Relaxed point defects in Nb2Be3Si (Fmmm)

Each is one defect in a periodic cell, named by the atoms that it adds and removes. Nearby atoms may have rearranged, and its site needn't be the most stable one. Unless it was free, the lattice is the bulk crystal's, which may come from another functional.

One interstitial Ne atom (Be36Nb24NeSi12), relaxed in r2SCAN with the lattice free:
73
Lattice="6.6127 -7.2134 0 6.6018 3.5968 -6.2302 13.2036 7.1936 0" pbc="T T T"
Nb 14.853 3.64 -6.214
Nb 14.846 7.155 -6.214
Ne 11.554 -1.806 -5.371
Be 13.769 -1.841 -5.215
Be 16.437 -1.76 -5.224
Be 9.864 1.767 -5.241
Be 16.52 1.753 -5.204
Be 19.79 1.829 -5.204
Be 13.234 1.878 -5.238
Be 13.167 5.347 -5.226
Be 19.874 5.342 -5.224
Be 16.531 5.448 -5.226
Be 22.542 5.423 -5.215
Be 16.464 8.917 -5.238
Be 19.834 9.029 -5.241
Be 9.863 0.011 -4.214
Si 13.212 0.013 -4.164
Be 16.507 -0.003 -4.206
Si 19.786 -0.022 -4.169
Be 6.632 3.591 -4.214
Si 9.897 3.595 -4.161
Be 13.184 3.607 -4.228
Si 16.525 3.605 -4.169
Be 19.804 3.585 -4.206
Si 23.099 3.569 -4.164
Be 16.514 7.188 -4.228
Si 19.801 7.2 -4.161
Nb 14.849 5.398 -3.169
Nb 8.242 -1.787 -3.07
Nb 14.865 -1.825 -3.07
Nb 4.951 1.823 -3.132
Nb 8.247 1.801 -3.095
Nb 11.544 1.779 -3.132
Nb 14.853 1.812 -3.141
Nb 18.155 1.791 -3.085
Nb 21.458 1.77 -3.141
Nb 11.536 5.404 -3.096
Nb 18.162 5.392 -3.096
Nb 11.554 -1.806 -2.87
Si 6.614 -3.595 -2.067
Si 9.885 0.01 -2.053
Si 16.493 -0.016 -2.067
Si 6.61 3.592 -2.053
Si 13.196 3.578 -2.102
Si 16.502 7.218 -2.102
Be 9.885 -3.594 -2.012
Be 6.597 0.028 -2.024
Be 13.223 -0.017 -2.012
Be 9.897 3.574 -2.024
Be 16.488 3.624 -2.037
Be 13.21 7.171 -2.037
Be 6.701 -5.473 -1.041
Be 9.897 -5.352 -1.017
Be 9.885 -1.841 -0.982
Be 13.222 -1.77 -0.982
Be 6.643 -1.71 -1.024
Be 13.21 1.74 -1.017
Be 6.578 1.752 -1
Be 9.916 1.85 -1
Be 16.407 1.861 -1.041
Be 9.851 5.312 -1.024
Be 13.249 5.41 -1.041
Be 16.45 5.386 -1.041
Nb 4.94 -3.299 -0.12
Nb 18.167 -0.312 -0.12
Nb 11.537 -3.605 -0.017
Nb 8.263 -3.545 -0.01
Nb 14.844 -0.066 -0.01
Nb 1.651 -0.038 -0.04
Nb 4.935 -0.02 -0.01
Nb 11.57 -0.007 -0.017
Nb 11.56 3.622 -0.01
Nb 14.843 3.64 -0.04
